Relaxed structures from a DFT study of interstitial H at the (103)[010] symmetric tilt grain boundary in C11b WSi2

They can include metastable forms and reference structures, such as a clean host or a free molecule. Learned potentials proposed many of the starting structures, and made any amorphous part.

A periodic cell (HSi140W70), relaxed in r2SCAN with the first 15 atoms held:
211
Lattice="8.029 -6.1993 0 8.029 6.1993 0 0 0 28.3494" pbc="T T T"
Si 8.029 -5.702 0
W 6.423 -3.681 0
W 9.635 -3.681 0
Si 4.817 -1.635 0
Si 8.029 -1.635 0
Si 11.241 -1.635 0
Si 3.212 0.497 0
Si 6.423 0.497 0
Si 9.635 0.497 0
Si 12.846 0.497 0
W 4.817 2.518 0
W 8.029 2.518 0
W 11.241 2.518 0
Si 6.423 4.564 0
Si 9.635 4.564 0
Si 8.022 -4.108 2.027
Si 3.204 -2.025 2.025
Si 6.416 -2.025 2.024
Si 9.628 -2.025 2.024
Si 12.839 -2.025 2.025
W 1.592 0.03 2.042
W 4.804 0.03 2.042
W 8.016 0.03 2.042
W 11.227 0.03 2.042
W 14.439 0.03 2.042
Si 3.205 2.092 2.028
Si 6.416 2.092 2.027
Si 9.628 2.091 2.027
Si 12.84 2.092 2.027
Si 8.022 4.175 2.025
W 4.81 -2.454 4.05
W 8.022 -2.454 4.05
W 11.233 -2.454 4.05
Si 3.204 -0.398 4.046
Si 6.416 -0.398 4.046
Si 9.627 -0.398 4.046
Si 12.839 -0.398 4.046
W 6.416 3.745 4.05
W 9.627 3.745 4.05
Si 8.022 5.801 4.046
Si 6.416 -4.514 4.06
Si 9.627 -4.514 4.06
Si 4.81 1.686 4.06
Si 8.021 1.686 4.06
Si 11.233 1.686 4.06
W 8.021 -4.949 6.073
Si 6.415 -2.887 6.06
Si 9.627 -2.887 6.06
Si 1.598 -0.808 6.079
Si 4.81 -0.808 6.079
Si 8.021 -0.808 6.079
Si 11.233 -0.808 6.079
Si 14.444 -0.808 6.079
W 3.204 1.251 6.073
W 6.415 1.251 6.073
W 9.627 1.251 6.072
W 12.838 1.251 6.073
Si 4.809 3.312 6.06
Si 8.021 3.312 6.06
Si 11.233 3.312 6.06
Si 4.81 -3.303 8.103
Si 8.021 -3.303 8.103
Si 11.233 -3.303 8.103
W 3.204 -1.241 8.091
W 6.416 -1.242 8.091
W 9.627 -1.242 8.091
W 12.838 -1.242 8.091
Si 1.598 0.817 8.083
Si 4.81 0.817 8.083
Si 8.021 0.818 8.083
Si 11.233 0.818 8.083
Si 14.444 0.817 8.083
Si 6.415 2.897 8.103
Si 9.627 2.897 8.103
W 8.021 4.958 8.091
Si 8.021 -5.793 10.115
W 6.415 -3.736 10.117
W 9.628 -3.736 10.115
Si 4.81 -1.676 10.102
Si 8.022 -1.677 10.103
Si 11.232 -1.677 10.103
Si 3.205 0.406 10.115
Si 6.418 0.406 10.115
Si 9.627 0.405 10.116
Si 12.837 0.406 10.115
W 4.811 2.463 10.116
W 8.021 2.464 10.116
W 11.234 2.464 10.116
Si 6.415 4.523 10.103
Si 9.627 4.524 10.102
Si 8.023 -4.164 12.139
Si 3.206 -2.081 12.135
Si 6.421 -2.08 12.137
Si 9.628 -2.082 12.141
Si 12.835 -2.079 12.137
W 1.596 -0.017 12.119
W 4.808 -0.02 12.12
W 8.019 -0.02 12.122
W 11.229 -0.02 12.122
W 14.441 -0.02 12.12
Si 3.204 2.035 12.139
Si 6.416 2.033 12.139
Si 9.627 2.03 12.135
Si 12.839 2.033 12.139
Si 8.022 4.119 12.135
Si 6.425 -4.564 14.168
Si 9.634 -4.563 14.172
W 4.815 -2.509 14.174
W 8.027 -2.509 14.174
W 11.241 -2.509 14.174
Si 3.224 -0.469 14.154
Si 6.424 -0.485 14.169
Si 9.633 -0.486 14.17
Si 12.842 -0.485 14.169
Si 4.813 1.635 14.169
Si 8.026 1.63 14.168
Si 11.242 1.631 14.168
W 6.423 3.69 14.174
W 9.633 3.691 14.166
Si 8.012 5.731 14.153
H 9.64 4.376 15.894
Si 8.033 -4.166 16.202
Si 3.355 -2.107 16.237
Si 6.437 -2.085 16.204
Si 9.639 -2.085 16.202
Si 12.842 -2.086 16.204
W 1.616 -0.011 16.239
W 4.823 -0.023 16.229
W 8.036 -0.025 16.225
W 11.253 -0.025 16.225
W 14.465 -0.023 16.229
Si 3.218 2.033 16.203
Si 6.416 2.009 16.196
Si 9.64 2.002 16.196
Si 12.863 2.009 16.196
Si 7.895 4.089 16.234
Si 8.032 -5.793 18.237
W 6.428 -3.738 18.231
W 9.64 -3.74 18.23
Si 8.037 -1.68 18.244
Si 11.244 -1.68 18.244
Si 3.22 0.407 18.237
Si 6.433 0.406 18.233
Si 9.64 0.404 18.23
Si 12.847 0.406 18.233
W 4.824 2.461 18.231
W 8.033 2.466 18.225
W 11.248 2.467 18.225
Si 4.838 -1.669 18.267
Si 6.414 4.53 18.267
Si 9.64 4.531 18.273
Si 4.824 -3.306 20.247
Si 8.036 -3.304 20.245
Si 11.246 -3.304 20.245
Si 6.43 2.894 20.247
Si 9.641 2.895 20.246
W 3.22 -1.242 20.261
W 6.433 -1.242 20.259
W 9.641 -1.243 20.256
W 12.85 -1.242 20.259
Si 1.612 0.818 20.269
Si 4.825 0.818 20.269
Si 8.036 0.817 20.266
Si 11.246 0.816 20.266
Si 14.458 0.818 20.269
W 8.034 4.958 20.261
W 8.035 -4.949 22.276
Si 6.43 -2.887 22.29
Si 9.641 -2.887 22.289
Si 1.613 -0.807 22.273
Si 4.826 -0.807 22.272
Si 8.038 -0.808 22.271
Si 11.246 -0.808 22.271
Si 14.457 -0.807 22.272
W 3.219 1.251 22.276
W 6.431 1.251 22.276
W 9.642 1.251 22.275
W 12.852 1.251 22.276
Si 4.824 3.312 22.29
Si 8.036 3.312 22.291
Si 11.248 3.312 22.291
Si 6.43 -4.513 24.29
Si 9.642 -4.513 24.29
W 4.824 -2.454 24.299
W 8.036 -2.454 24.299
W 11.247 -2.454 24.299
Si 3.219 -0.397 24.304
Si 6.431 -0.397 24.304
Si 9.642 -0.397 24.304
Si 12.853 -0.398 24.304
Si 4.825 1.686 24.29
Si 8.037 1.686 24.29
Si 11.248 1.686 24.29
W 6.43 3.745 24.299
W 9.642 3.745 24.299
Si 8.036 5.802 24.304
Si 8.036 -4.107 26.323
Si 3.219 -2.024 26.326
Si 6.431 -2.024 26.326
Si 9.642 -2.025 26.326
Si 12.854 -2.025 26.326
W 1.618 0.03 26.307
W 4.83 0.03 26.307
W 8.041 0.03 26.307
W 11.253 0.03 26.307
W 14.464 0.03 26.307
Si 3.218 2.092 26.323
Si 6.43 2.092 26.323
Si 9.642 2.092 26.323
Si 12.853 2.092 26.323
Si 8.036 4.175 26.326

A periodic cell (HSi140W70), relaxed in r2SCAN with the first 15 atoms held:
211
Lattice="8.029 -6.1993 0 8.029 6.1993 0 0 0 28.3494" pbc="T T T"
Si 8.029 -5.702 0
W 6.423 -3.681 0
W 9.635 -3.681 0
Si 4.817 -1.635 0
Si 8.029 -1.635 0
Si 11.241 -1.635 0
Si 3.212 0.497 0
Si 6.423 0.497 0
Si 9.635 0.497 0
Si 12.846 0.497 0
W 4.817 2.518 0
W 8.029 2.518 0
W 11.241 2.518 0
Si 6.423 4.564 0
Si 9.635 4.564 0
Si 8.036 -4.106 2.026
Si 3.219 -2.023 2.023
Si 6.431 -2.023 2.023
Si 9.642 -2.023 2.023
Si 12.854 -2.023 2.023
W 1.618 0.031 2.043
W 4.83 0.031 2.043
W 8.041 0.031 2.044
W 11.253 0.031 2.043
W 14.465 0.031 2.043
Si 3.218 2.093 2.026
Si 6.43 2.093 2.026
Si 9.642 2.093 2.026
Si 12.853 2.093 2.026
Si 8.037 4.176 2.024
Si 3.218 -0.395 4.045
Si 6.431 -0.395 4.046
Si 9.642 -0.395 4.046
Si 12.855 -0.395 4.045
Si 8.036 5.803 4.045
Si 6.431 -4.511 4.059
Si 9.642 -4.511 4.059
W 4.825 -2.452 4.051
W 8.036 -2.452 4.052
W 11.248 -2.452 4.051
Si 4.825 1.688 4.059
Si 8.037 1.688 4.06
Si 11.248 1.688 4.059
W 6.431 3.747 4.051
W 9.642 3.747 4.051
W 8.036 -4.945 6.075
Si 6.428 -2.884 6.057
Si 9.644 -2.884 6.057
Si 1.613 -0.806 6.08
Si 4.821 -0.803 6.076
Si 8.036 -0.804 6.078
Si 11.252 -0.803 6.076
Si 14.46 -0.806 6.079
W 3.218 1.254 6.073
W 6.43 1.253 6.075
W 9.643 1.253 6.075
W 12.854 1.254 6.073
Si 4.825 3.315 6.059
Si 8.036 3.315 6.06
Si 11.247 3.315 6.059
Si 4.823 -3.299 8.101
Si 8.036 -3.3 8.087
Si 11.249 -3.299 8.101
W 3.22 -1.239 8.093
W 6.429 -1.238 8.093
W 9.643 -1.238 8.093
W 12.852 -1.239 8.093
Si 1.614 0.817 8.082
Si 4.821 0.822 8.082
Si 8.036 0.829 8.081
Si 11.25 0.822 8.082
Si 14.458 0.817 8.081
Si 6.428 2.901 8.105
Si 9.644 2.901 8.105
W 8.036 4.96 8.094
Si 8.035 -5.812 10.118
W 6.422 -3.737 10.114
W 9.649 -3.737 10.114
Si 4.821 -1.671 10.108
Si 11.25 -1.671 10.108
Si 8.035 -1.551 10.052
Si 3.218 0.404 10.121
Si 6.409 0.427 10.123
Si 9.662 0.427 10.123
Si 12.852 0.404 10.121
W 4.818 2.467 10.12
W 8.035 2.467 10.12
W 11.252 2.467 10.12
Si 6.426 4.521 10.107
Si 9.644 4.521 10.108
H 8.035 -3.2 10.857
W 1.617 -0.019 12.122
W 4.825 -0.019 12.128
W 8.038 -0.023 12.117
W 11.252 -0.019 12.128
W 14.459 -0.019 12.122
Si 8.034 4.117 12.149
Si 3.219 -2.084 12.152
Si 6.405 -2.07 12.163
Si 9.665 -2.07 12.162
Si 12.85 -2.085 12.152
Si 3.22 2.033 12.153
Si 6.43 2.036 12.152
Si 9.639 2.036 12.152
Si 12.85 2.034 12.153
Si 8.035 -4.266 12.301
Si 6.398 -4.565 14.206
Si 9.663 -4.566 14.207
W 4.817 -2.508 14.181
W 8.03 -2.515 14.175
W 11.243 -2.508 14.181
Si 3.213 -0.482 14.181
Si 6.424 -0.481 14.182
Si 9.635 -0.481 14.182
Si 12.847 -0.483 14.182
Si 4.819 1.637 14.181
Si 8.03 1.64 14.177
Si 11.241 1.637 14.181
W 6.424 3.694 14.176
W 9.636 3.694 14.176
Si 8.03 5.714 14.188
Si 8.025 -4.165 16.215
Si 3.206 -2.078 16.212
Si 6.419 -2.08 16.212
Si 9.632 -2.08 16.212
Si 12.845 -2.078 16.212
W 1.601 -0.018 16.231
W 4.812 -0.019 16.23
W 8.023 -0.02 16.222
W 11.233 -0.019 16.23
W 14.444 -0.018 16.231
Si 3.216 2.037 16.22
Si 6.419 2.035 16.208
Si 9.631 2.035 16.208
Si 12.834 2.037 16.22
Si 8.025 4.119 16.212
Si 8.025 -5.793 18.236
W 6.419 -3.735 18.235
W 9.631 -3.735 18.235
Si 4.813 -1.676 18.247
Si 8.024 -1.676 18.246
Si 11.236 -1.676 18.247
Si 3.208 0.406 18.236
Si 6.419 0.407 18.232
Si 9.63 0.407 18.232
Si 12.841 0.406 18.235
W 4.814 2.465 18.235
W 8.025 2.464 18.233
W 11.235 2.465 18.235
Si 6.419 4.523 18.248
Si 9.63 4.523 18.248
Si 4.812 -3.302 20.247
Si 8.024 -3.302 20.247
Si 11.236 -3.302 20.247
Si 6.419 2.898 20.247
Si 9.629 2.898 20.247
W 3.207 -1.241 20.259
W 6.419 -1.241 20.258
W 9.63 -1.241 20.258
W 12.841 -1.241 20.259
Si 1.601 0.818 20.267
Si 4.813 0.818 20.267
Si 8.024 0.818 20.266
Si 11.235 0.818 20.267
Si 14.447 0.818 20.267
W 8.024 4.958 20.259
W 8.023 -4.948 22.277
Si 6.417 -2.886 22.289
Si 9.629 -2.886 22.289
Si 1.6 -0.807 22.27
Si 4.812 -0.807 22.27
Si 8.023 -0.807 22.27
Si 11.235 -0.807 22.27
Si 14.446 -0.807 22.27
W 3.206 1.252 22.277
W 6.418 1.252 22.277
W 9.629 1.252 22.277
W 12.841 1.252 22.277
Si 4.812 3.313 22.29
Si 8.023 3.313 22.29
Si 11.235 3.313 22.29
Si 6.417 -4.513 24.29
Si 9.629 -4.513 24.29
W 4.812 -2.453 24.3
W 8.023 -2.453 24.3
W 11.235 -2.453 24.3
Si 3.206 -0.397 24.303
Si 6.417 -0.397 24.303
Si 9.629 -0.397 24.303
Si 12.84 -0.397 24.303
Si 4.811 1.687 24.289
Si 8.023 1.687 24.29
Si 11.235 1.687 24.29
W 6.417 3.746 24.3
W 9.629 3.746 24.3
Si 8.023 5.802 24.303
Si 8.023 -4.108 26.322
Si 3.206 -2.024 26.325
Si 6.417 -2.024 26.325
Si 9.629 -2.024 26.325
Si 12.84 -2.024 26.325
W 1.593 0.03 26.308
W 4.805 0.03 26.308
W 8.017 0.03 26.308
W 11.228 0.03 26.308
W 14.44 0.03 26.308
Si 3.206 2.092 26.322
Si 6.417 2.092 26.322
Si 9.629 2.092 26.322
Si 12.84 2.092 26.322
Si 8.023 4.175 26.325

A slab (HSi140W70), relaxed in r2SCAN with the first 15 atoms held:
211
Lattice="8.029 -6.1993 0 8.029 6.1993 0 0 0 39.41" pbc="T T F"
Si 8.028 -5.709 20.717
W 6.422 -3.69 20.716
W 9.634 -3.69 20.716
Si 4.816 -1.646 20.717
Si 8.028 -1.646 20.717
Si 11.24 -1.646 20.717
Si 3.211 0.49 20.717
Si 6.422 0.49 20.717
Si 9.634 0.49 20.717
Si 12.845 0.49 20.717
W 4.816 2.509 20.716
W 8.028 2.509 20.716
W 11.24 2.509 20.716
Si 6.422 4.553 20.717
Si 9.634 4.553 20.717
H 8.03 -3.081 4.938
Si 3.188 -0.522 6.5
Si 6.4 -0.492 6.505
Si 9.666 -0.494 6.502
Si 12.876 -0.523 6.495
Si 8.035 5.74 6.465
Si 6.431 -4.512 6.569
Si 9.617 -4.516 6.569
W 8.031 -2.512 6.577
Si 4.832 1.702 6.584
Si 8.027 1.7 6.595
Si 11.222 1.7 6.582
W 11.249 -2.551 6.664
W 4.812 -2.549 6.665
W 6.44 3.671 6.67
W 9.626 3.669 6.668
Si 8.029 -4.15 8.545
Si 6.414 -2.1 8.55
Si 9.645 -2.101 8.549
W 4.816 -0.018 8.544
W 8.029 -0.024 8.546
W 11.242 -0.019 8.543
Si 3.211 -2.109 8.559
Si 12.849 -2.109 8.557
W 1.605 -0.015 8.565
W 14.454 -0.015 8.562
Si 3.207 2.035 8.554
Si 6.425 2.047 8.567
Si 9.635 2.047 8.567
Si 12.852 2.035 8.555
Si 8.031 4.107 8.563
Si 8.029 -5.793 10.573
W 6.428 -3.733 10.613
W 9.631 -3.733 10.613
Si 4.818 -1.675 10.593
Si 8.03 -1.678 10.587
Si 11.241 -1.675 10.592
Si 3.21 0.405 10.573
Si 6.423 0.4 10.569
Si 9.637 0.4 10.568
Si 12.849 0.405 10.572
W 4.818 2.46 10.616
W 8.03 2.459 10.615
W 11.241 2.46 10.617
Si 6.424 4.527 10.596
Si 9.635 4.527 10.596
Si 4.819 -3.313 12.604
Si 8.03 -3.311 12.605
Si 11.24 -3.313 12.604
W 3.213 -1.25 12.619
W 9.637 -1.25 12.619
W 12.846 -1.25 12.619
W 6.423 -1.25 12.619
Si 1.606 0.81 12.619
Si 4.818 0.809 12.619
Si 8.03 0.808 12.618
Si 11.241 0.809 12.619
Si 14.453 0.81 12.618
Si 6.423 2.886 12.605
Si 9.637 2.886 12.605
W 8.03 4.949 12.619
W 8.029 -4.957 14.644
Si 6.424 -2.897 14.648
Si 9.636 -2.897 14.648
Si 1.607 -0.817 14.627
Si 4.819 -0.817 14.626
Si 8.03 -0.817 14.627
Si 11.241 -0.817 14.626
Si 14.453 -0.817 14.627
W 3.212 1.242 14.644
W 6.424 1.242 14.644
W 9.635 1.242 14.644
W 12.847 1.241 14.644
Si 4.818 3.302 14.648
Si 8.03 3.302 14.649
Si 11.241 3.302 14.648
Si 6.424 -4.525 16.651
Si 9.635 -4.525 16.651
W 4.818 -2.464 16.666
W 8.03 -2.464 16.665
W 11.241 -2.464 16.666
Si 3.212 -0.409 16.666
Si 6.424 -0.409 16.666
Si 9.635 -0.409 16.666
Si 12.847 -0.409 16.666
Si 4.818 1.674 16.651
Si 8.03 1.675 16.651
Si 11.241 1.674 16.651
W 6.424 3.736 16.666
W 9.635 3.736 16.666
Si 8.03 5.79 16.666
Si 8.029 -4.116 18.688
Si 3.213 -2.036 18.689
Si 6.424 -2.036 18.689
Si 9.635 -2.036 18.689
Si 12.847 -2.036 18.689
W 1.607 0.021 18.678
W 4.819 0.021 18.677
W 8.03 0.021 18.678
W 11.242 0.021 18.677
W 14.453 0.021 18.678
Si 3.212 2.083 18.688
Si 6.424 2.083 18.688
Si 9.635 2.083 18.688
Si 12.847 2.083 18.688
Si 8.03 4.164 18.69
Si 8.026 -4.116 22.747
Si 3.209 -2.036 22.746
Si 6.421 -2.035 22.746
Si 9.632 -2.035 22.746
Si 12.844 -2.036 22.746
Si 3.209 2.083 22.747
Si 6.421 2.083 22.747
Si 9.632 2.083 22.747
Si 12.844 2.083 22.747
Si 8.026 4.164 22.746
W 1.601 0.022 22.754
W 4.813 0.022 22.754
W 8.025 0.022 22.754
W 11.236 0.022 22.754
W 14.448 0.022 22.754
Si 6.421 -4.52 24.784
Si 9.632 -4.52 24.784
W 4.815 -2.461 24.765
W 8.027 -2.461 24.765
W 11.238 -2.461 24.765
Si 3.209 -0.405 24.767
Si 6.421 -0.405 24.767
Si 9.632 -0.405 24.767
Si 12.844 -0.405 24.767
Si 4.815 1.679 24.784
Si 8.027 1.679 24.784
Si 11.238 1.679 24.784
W 6.421 3.738 24.765
W 9.632 3.738 24.765
Si 8.027 5.794 24.767
W 8.027 -4.952 26.793
Si 6.421 -2.892 26.789
Si 9.632 -2.892 26.789
Si 1.604 -0.815 26.805
Si 4.815 -0.815 26.805
Si 8.027 -0.815 26.805
Si 11.238 -0.815 26.805
Si 14.45 -0.815 26.805
W 3.209 1.247 26.793
W 6.421 1.247 26.793
W 9.632 1.247 26.793
W 12.844 1.247 26.793
Si 4.815 3.307 26.789
Si 8.027 3.307 26.789
Si 11.238 3.307 26.789
Si 4.816 -3.297 28.841
Si 8.027 -3.297 28.841
Si 11.239 -3.297 28.841
W 3.209 -1.237 28.794
W 6.421 -1.237 28.794
W 9.632 -1.237 28.794
W 12.844 -1.237 28.794
Si 1.604 0.826 28.817
Si 4.815 0.826 28.817
Si 8.027 0.826 28.817
Si 11.239 0.826 28.817
Si 14.45 0.826 28.817
Si 6.421 2.903 28.841
Si 9.633 2.903 28.841
W 8.027 4.962 28.794
Si 4.816 -1.66 30.849
Si 8.027 -1.66 30.849
Si 11.239 -1.66 30.849
Si 6.421 4.54 30.849
Si 9.633 4.54 30.849
Si 8.028 -5.804 30.851
W 6.421 -3.717 30.863
W 9.632 -3.717 30.863
Si 3.21 0.395 30.851
Si 6.422 0.395 30.851
Si 9.633 0.395 30.851
Si 12.845 0.395 30.851
W 4.815 2.482 30.863
W 8.027 2.482 30.863
W 11.238 2.482 30.863
W 1.606 -0.04 32.744
W 4.818 -0.04 32.744
W 8.029 -0.04 32.744
W 11.241 -0.04 32.744
W 14.452 -0.04 32.744
Si 3.205 -2.002 32.827
Si 6.417 -2.002 32.827
Si 9.628 -2.002 32.827
Si 12.84 -2.002 32.827
Si 8.023 4.197 32.827
Si 8.03 -4.215 32.918
Si 3.213 1.984 32.918
Si 6.425 1.984 32.918
Si 9.636 1.984 32.918
Si 12.848 1.984 32.918

A slab (HSi140W70), relaxed in r2SCAN with the first 15 atoms held:
211
Lattice="8.029 -6.1993 0 8.029 6.1993 0 0 0 39.41" pbc="T T F"
Si 8.028 -5.709 20.717
W 6.422 -3.69 20.716
W 9.634 -3.69 20.716
Si 4.816 -1.646 20.717
Si 8.028 -1.646 20.717
Si 11.24 -1.646 20.717
Si 3.211 0.49 20.717
Si 6.422 0.49 20.717
Si 9.634 0.49 20.717
Si 12.845 0.49 20.717
W 4.816 2.509 20.716
W 8.028 2.509 20.716
W 11.24 2.509 20.716
Si 6.422 4.553 20.717
Si 9.634 4.553 20.717
H 3.219 0.26 5.281
Si 3.216 -0.629 6.499
Si 6.433 -0.487 6.471
Si 9.638 -0.515 6.502
Si 12.853 -0.513 6.502
Si 8.033 5.713 6.473
Si 6.469 -4.522 6.565
Si 9.588 -4.425 6.611
Si 7.978 1.676 6.564
Si 11.239 1.699 6.593
Si 4.865 1.778 6.614
W 4.852 -2.559 6.677
W 8.009 -2.509 6.676
W 11.243 -2.531 6.677
W 9.605 3.639 6.678
W 6.45 3.693 6.676
W 1.622 -0.008 8.505
W 4.807 -0.007 8.503
Si 8.02 -4.141 8.575
Si 3.214 -2.133 8.569
Si 6.418 -2.089 8.572
Si 9.637 -2.096 8.564
Si 12.849 -2.095 8.564
W 8.02 -0.011 8.553
W 11.243 -0.017 8.556
W 14.466 -0.011 8.553
Si 3.213 2.047 8.554
Si 9.631 2.029 8.56
Si 12.854 2.03 8.56
Si 6.438 2.059 8.576
Si 8.039 4.111 8.573
Si 8.032 -5.789 10.565
W 6.425 -3.729 10.62
W 9.635 -3.735 10.614
Si 4.816 -1.668 10.594
Si 8.03 -1.666 10.598
Si 11.243 -1.67 10.597
Si 3.214 0.409 10.555
Si 6.424 0.41 10.564
Si 9.637 0.408 10.574
Si 12.849 0.408 10.574
W 4.822 2.464 10.614
W 8.032 2.47 10.621
W 11.243 2.466 10.621
Si 6.427 4.534 10.599
Si 9.641 4.531 10.594
Si 4.819 -3.308 12.608
Si 8.032 -3.309 12.607
Si 11.243 -3.308 12.606
W 3.214 -1.244 12.614
W 6.423 -1.245 12.614
W 9.636 -1.248 12.619
W 12.85 -1.247 12.619
Si 1.61 0.814 12.617
Si 4.818 0.814 12.617
Si 8.03 0.813 12.62
Si 11.243 0.812 12.621
Si 14.455 0.813 12.62
Si 6.424 2.89 12.607
Si 9.637 2.891 12.608
W 8.034 4.954 12.615
W 8.031 -4.954 14.643
Si 6.425 -2.893 14.649
Si 9.637 -2.893 14.65
Si 1.608 -0.813 14.626
Si 4.819 -0.813 14.626
Si 8.03 -0.813 14.627
Si 11.243 -0.813 14.628
Si 14.455 -0.813 14.627
W 3.213 1.245 14.642
W 6.425 1.245 14.643
W 9.636 1.246 14.643
W 12.849 1.246 14.643
Si 4.819 3.306 14.65
Si 8.031 3.306 14.649
Si 11.242 3.307 14.649
Si 6.425 -4.522 16.651
Si 9.637 -4.522 16.651
W 4.819 -2.461 16.665
W 8.03 -2.461 16.665
W 11.242 -2.461 16.666
Si 3.213 -0.406 16.666
Si 6.425 -0.406 16.667
Si 9.636 -0.406 16.667
Si 12.848 -0.406 16.667
Si 4.819 1.677 16.651
Si 8.03 1.677 16.651
Si 11.242 1.677 16.651
W 6.425 3.738 16.665
W 9.636 3.739 16.665
Si 8.031 5.793 16.667
Si 8.03 -4.115 18.688
Si 3.213 -2.034 18.69
Si 6.424 -2.034 18.69
Si 9.636 -2.034 18.69
Si 12.848 -2.034 18.69
W 1.608 0.023 18.677
W 4.82 0.023 18.677
W 8.031 0.023 18.677
W 11.243 0.023 18.677
W 14.455 0.023 18.677
Si 3.213 2.085 18.688
Si 6.424 2.085 18.688
Si 9.636 2.085 18.688
Si 12.848 2.085 18.688
Si 8.03 4.166 18.69
Si 8.026 -4.116 22.747
Si 3.209 -2.035 22.746
Si 6.42 -2.035 22.746
Si 9.632 -2.035 22.746
Si 12.844 -2.035 22.746
Si 3.209 2.083 22.748
Si 6.42 2.083 22.747
Si 9.632 2.083 22.747
Si 12.844 2.083 22.748
Si 8.026 4.164 22.746
W 1.601 0.023 22.754
W 4.813 0.022 22.754
W 8.024 0.023 22.754
W 11.236 0.023 22.754
W 14.447 0.023 22.754
Si 6.421 -4.52 24.784
Si 9.632 -4.52 24.784
W 4.815 -2.461 24.765
W 8.026 -2.461 24.765
W 11.238 -2.461 24.765
Si 3.209 -0.405 24.767
Si 6.421 -0.405 24.767
Si 9.632 -0.405 24.767
Si 12.844 -0.405 24.767
Si 4.815 1.68 24.784
Si 8.026 1.68 24.784
Si 11.238 1.68 24.784
W 6.421 3.739 24.765
W 9.632 3.739 24.765
Si 8.026 5.795 24.767
W 8.026 -4.952 26.793
Si 6.421 -2.891 26.789
Si 9.632 -2.891 26.789
Si 1.603 -0.814 26.805
Si 4.815 -0.814 26.805
Si 8.027 -0.814 26.805
Si 11.238 -0.814 26.805
Si 14.45 -0.814 26.805
W 3.209 1.248 26.793
W 6.421 1.248 26.793
W 9.632 1.248 26.793
W 12.844 1.248 26.793
Si 4.815 3.308 26.789
Si 8.026 3.308 26.789
Si 11.238 3.308 26.789
Si 4.815 -3.296 28.841
Si 8.027 -3.296 28.841
Si 11.238 -3.296 28.841
W 3.209 -1.237 28.794
W 6.421 -1.237 28.794
W 9.632 -1.237 28.794
W 12.844 -1.237 28.794
Si 1.604 0.827 28.817
Si 4.815 0.827 28.817
Si 8.027 0.827 28.817
Si 11.238 0.827 28.817
Si 14.45 0.827 28.817
Si 6.421 2.903 28.841
Si 9.633 2.903 28.841
W 8.027 4.963 28.794
Si 4.815 -1.659 30.849
Si 8.027 -1.659 30.849
Si 11.239 -1.659 30.849
Si 6.421 4.54 30.849
Si 9.633 4.54 30.849
Si 8.027 -5.804 30.851
W 6.421 -3.717 30.863
W 9.632 -3.717 30.863
Si 3.21 0.396 30.851
Si 6.422 0.396 30.851
Si 9.633 0.396 30.851
Si 12.845 0.396 30.851
W 4.815 2.483 30.863
W 8.026 2.483 30.863
W 11.238 2.483 30.863
W 1.606 -0.039 32.744
W 4.817 -0.039 32.744
W 8.029 -0.039 32.744
W 11.241 -0.039 32.745
W 14.452 -0.039 32.744
Si 3.205 -2.002 32.827
Si 6.417 -2.001 32.827
Si 9.628 -2.002 32.827
Si 12.84 -2.001 32.827
Si 8.023 4.198 32.827
Si 8.03 -4.215 32.918
Si 3.213 1.985 32.918
Si 6.424 1.985 32.918
Si 9.636 1.985 32.918
Si 12.848 1.985 32.918
